Relaxed structures from a DFT study of an interstitial O2 molecule in amorphous InGaZnO4 of low density (5.24 g/cm³)

They can include metastable forms and reference structures, such as a clean host or a free molecule. Learned potentials proposed many of the starting structures, and made any amorphous part.

A periodic cell (Ga24In24O98Zn24, charge -2), relaxed in HSE06:
170
Lattice="13.1051 0 0 0 13.1051 0 0 0 13.1051" pbc="T T T"
Ga 9.698 7.635 0.031
Zn 4.991 1.83 0.127
O 5.697 12.591 0.061
Zn 10.795 4.574 0.153
O 11.42 8.21 0.194
O 0.281 10.503 0.208
O 5.096 4.012 0.359
O 1.406 5.444 0.382
O 9.355 5.881 0.443
Zn 7.505 10.012 0.492
O 5.586 9.38 0.569
Ga 4.682 11.036 0.594
O 3.205 1.285 0.726
In 2.575 7.145 0.659
Zn 12.425 12.116 0.697
O 2.872 11.302 0.869
O 10.73 13.008 0.913
O 8.71 8.678 1.189
O 6.507 6.546 1.271
O 8.015 11.745 1.277
O 6.322 1.891 1.553
O 10.328 3.288 1.678
Ga 0.615 4.417 1.703
O 12.088 5.445 1.732
In 1.562 0.788 1.82
Ga 8.101 5.902 1.8
In 12.465 7.509 1.853
O 0.525 2.602 1.968
Ga 5.688 3.599 2.022
Zn 5.451 7.987 2.047
O 1.24 8.251 2.039
Zn 1.385 10.408 1.987
Ga 9.485 12.5 2.159
In 6.473 12.968 2.205
O 7.381 4.248 2.355
O 3.676 7.097 2.404
Zn 11.822 2.164 2.457
In 8.569 2.575 2.502
O 5.067 11.413 2.495
O 0.285 12.172 2.491
Zn 9.757 9.155 2.665
O 8.333 0.644 2.975
In 10.76 4.815 3.327
O 1.369 5.111 3.263
O 9.14 6.19 3.266
O 11.342 8.353 3.273
O 10.16 11.197 3.344
O 4.513 3.769 3.39
Zn 3.352 5.359 3.487
O 2.508 0.582 3.638
O 11.028 0.856 3.589
O 2.41 10.223 3.635
O 5.947 8.551 3.798
In 3.586 11.961 3.907
In 2.455 8.181 3.954
O 5.414 0.546 4.062
Zn 5.863 10.366 4.102
O 12.107 3.368 4.174
In 12.151 12.329 4.152
O 9.244 3.473 4.292
O 7.362 11.559 4.258
O 8.971 8.908 4.54
Ga 0.441 4.402 4.715
Zn 8.252 5.077 4.706
Ga 8.944 10.761 4.709
O 11.819 5.866 4.848
In 4.707 2.328 4.931
Zn 7.288 7.905 4.947
O 3.285 6.581 5.018
Zn 10.569 2.075 5.058
Ga 1.781 1.337 5.164
O 1.861 3.165 5.216
In 10.782 7.699 5.189
In 7.124 0.257 5.336
O 6.758 6.031 5.415
O 0.307 0.405 5.545
O 0.958 7.897 5.549
O 4.479 10.942 5.471
O 12.828 8.623 5.717
Zn 4.835 5.993 5.947
O 9.049 0.834 5.955
O 6.606 2.259 5.979
O 11.625 11.708 6.01
O 9.472 6.039 6.112
O 3.335 1.081 6.153
O 4.294 3.976 6.281
O 0.493 4.84 6.542
O 8.927 11.066 6.493
In 11.287 4.894 6.669
O 10.516 3.006 6.802
Ga 2.44 4.026 6.846
Zn 10.06 12.582 6.904
O 7.458 8.355 6.994
Zn 1.172 6.656 7.063
O 10.505 8.679 7.098
O 6.243 12.562 7.084
In 8.539 2.513 7.159
Ga 4.788 11.43 7.173
Ga 12.9 12.674 7.171
In 7.774 6.207 7.353
Ga 8.871 9.479 7.413
Zn 5.686 3.369 7.473
O 2.716 5.653 7.714
In 12.371 9.376 7.688
O 5.417 6.582 7.781
Ga 2.861 0.959 7.942
O 7.425 4.125 7.906
O 0.36 11.028 7.879
O 11.359 0.185 8.173
Zn 5.758 8.4 8.2
O 1.142 0.355 8.316
O 2.348 2.795 8.275
O 5.212 10.182 8.45
O 3.725 12.436 8.359
O 11.076 5.623 8.538
O 0.325 7.71 8.503
Ga 6.257 0.413 8.615
O 5.031 1.82 8.619
O 7.937 1.118 8.683
Ga 4.043 5.969 8.922
O 8.458 10.162 9.048
O 12.401 3.022 9.211
O 8.206 6.292 9.345
Ga 11.371 1.527 9.376
Zn 1.28 11.754 9.384
Ga 1.077 3.305 9.533
O 4.958 4.513 9.606
O 9.827 2.608 9.754
Zn 10.879 4.225 9.847
In 11.65 7.044 9.819
O 3.585 7.529 9.8
Zn 6.681 10.427 9.822
Zn 7.116 4.711 9.91
O 11.3 9.073 9.892
O 1.296 5.009 10.117
Ga 5.118 2.797 10.222
In 1.639 8.003 10.173
Zn 4.217 11.833 10.177
O 6.131 12.462 10.166
O 6.284 8.46 10.302
Ga 8.312 1.8 10.365
O 0.965 10.026 10.491
O 6.925 2.926 10.729
Ga 7.612 7.268 10.746
In 9.525 10.02 10.74
O 2.402 12.349 10.885
O 11.541 0.943 11.143
O 1.195 2.26 11.065
O 11.215 5.462 11.313
O 0.048 7.384 11.329
O 4.362 1.728 11.412
O 9.061 8.099 11.487
O 8.454 0.483 11.649
O 6.898 5.813 11.594
In 4.598 8.476 11.581
O 4.301 10.55 11.63
O 7.659 10.713 11.687
In 0.205 5.25 11.789
In 12.355 9.472 11.798
O 10.865 11.046 11.84
Ga 7.024 12.43 11.897
In 2.495 0.975 11.95
Ga 12.787 1.884 12.102
Zn 10.268 12.901 12.124
O 2.481 8.544 12.226
In 2.122 10.642 12.165
O 4.3 6.72 12.607
O 12.421 3.542 12.76
Ga 5.701 5.646 12.944
O 0.509 0.517 13.074
